Relaxed surfaces of Ac3Si2Au2 (Immm)

Miller indices refer to the conventional cell with roughly a = 4.5 Å, b = 4.5 Å, c = 19.8 Å. A slab's termination, or an adsorbate's site, needn't be the most stable one. Unless it was free, the lattice is the bulk crystal's, which may come from another functional.

A (001) slab (6 Ac, 4 Au and 4 Si atoms), relaxed in r2SCAN:
14
Lattice="4.4658 0 0 0 4.4671 0 0 0 32.7632" pbc="T T F"
Ac 2.233 0 7.909
Au 0 2.234 8.839
Si 2.233 2.234 10.222
Ac 0 0 11.441
Si 2.233 2.234 12.636
Au 0 2.234 14.148
Ac 2.233 0 14.965
Ac 0 2.234 17.798
Au 2.233 0 18.615
Si 0 0 20.127
Ac 2.233 2.234 21.322
Si 0 0 22.541
Au 2.233 0 23.924
Ac 0 2.234 24.854

A (001) slab with Ac3Si4 beyond the crystal's formula (12 Ac, 6 Au and 10 Si atoms), relaxed in r2SCAN:
28
Lattice="4.4671 0 0 0 8.9315 0 0 0 32.7632" pbc="T T F"
Ac 0 2.215 7.991
Ac 0 6.721 7.99
Au 2.234 4.468 8.789
Si 2.234 0.001 9.017
Si 2.234 2.179 10.246
Si 2.234 6.758 10.246
Ac 0 4.47 11.413
Ac 0 0.001 11.484
Si 2.234 2.207 12.656
Si 2.234 6.73 12.658
Au 2.234 4.466 14.109
Au 2.234 0.003 14.288
Ac 0 2.247 14.961
Ac 0 6.687 14.976
Ac 2.234 0.011 17.787
Ac 2.234 4.451 17.802
Au 0 6.696 18.475
Au 0 2.232 18.655
Si 0 4.492 20.107
Si 0 8.9 20.106
Ac 2.234 6.697 21.279
Ac 2.234 2.228 21.35
Si 0 4.52 22.517
Si 0 8.872 22.518
Si 0 6.698 23.747
Au 0 2.231 23.975
Ac 2.234 4.484 24.772
Ac 2.234 8.909 24.773

A (001) slab with Ac beyond the crystal's formula (4 Ac, 2 Au and 2 Si atoms), relaxed in r2SCAN:
8
Lattice="4.4658 0 0 0 4.4671 0 0 0 25.6911" pbc="T T F"
Ac 0 0 8.168
Si 2.233 2.234 8.981
Au 0 2.234 10.641
Ac 2.233 0 11.459
Ac 0 2.234 14.233
Au 2.233 0 15.05
Si 0 0 16.71
Ac 2.233 2.234 17.523
